Relaxed structures from a DFT study of gaseous Ru(CO)4(CNMe); name: tetracarbonyl(methyl isocyanide)ruthenium

They can include metastable forms and fragments. An ion may have rearranged or come apart. Learned potentials proposed many of the starting structures.

The neutral form of Ru(CO)4(CNMe) (6 C, 3 H, 1 N, 4 O and 1 Ru atoms, singlet), relaxed in ωB97X-D3(BJ):
15
pbc="F F F"
Ru -0.229 1.297 -0.176
C 1.673 1.62 0.041
O 2.797 1.8 0.17
C -0.956 0.896 -1.931
O -1.384 0.652 -2.965
C -1.384 1.27 1.384
O -2.062 1.246 2.306
C -0.557 3.182 -0.432
O -0.751 4.295 -0.584
C 0.114 -0.664 0.088
N 0.313 -1.794 0.241
C 0.559 -3.181 0.428
H 0.023 -3.532 1.321
H 1.637 -3.349 0.559
H 0.207 -3.738 -0.452

The cation of Ru(CO)4(CNMe) (6 C, 3 H, 1 N, 4 O and 1 Ru atoms, charge +1, doublet), relaxed in ωB97X-D3(BJ):
15
pbc="F F F"
Ru -0.15 1.319 0.014
C 1.73 1.519 -0.593
O 2.793 1.614 -0.96
C -0.921 1.096 -1.785
O -1.364 0.969 -2.816
C -1.864 1.099 0.995
O -2.846 0.956 1.532
C -0.36 3.282 0.059
O -0.484 4.404 0.073
C 0.207 -0.673 0.294
N 0.409 -1.795 0.448
C 0.665 -3.189 0.647
H 0.058 -3.543 1.491
H 1.732 -3.325 0.868
H 0.396 -3.734 -0.267

The anion of Ru(CO)4(CNMe) (6 C, 3 H, 1 N, 4 O and 1 Ru atoms, charge -1, doublet), relaxed in ωB97X-D3(BJ):
15
pbc="F F F"
Ru 0.554 1.816 0.135
C 1.928 0.687 0.844
O 2.728 -0.045 1.263
C 0.541 1.115 -1.61
O 0.408 0.586 -2.638
C -0.812 1.312 1.325
O -1.704 0.892 1.943
C -0.089 3.583 -0.284
O -0.497 4.636 -0.546
C -1.018 -4.475 -0.159
N -0.738 -3.348 -0.111
C -0.394 -1.961 -0.052
H 0.601 -1.844 0.396
H -1.127 -1.42 0.558
H -0.383 -1.536 -1.064
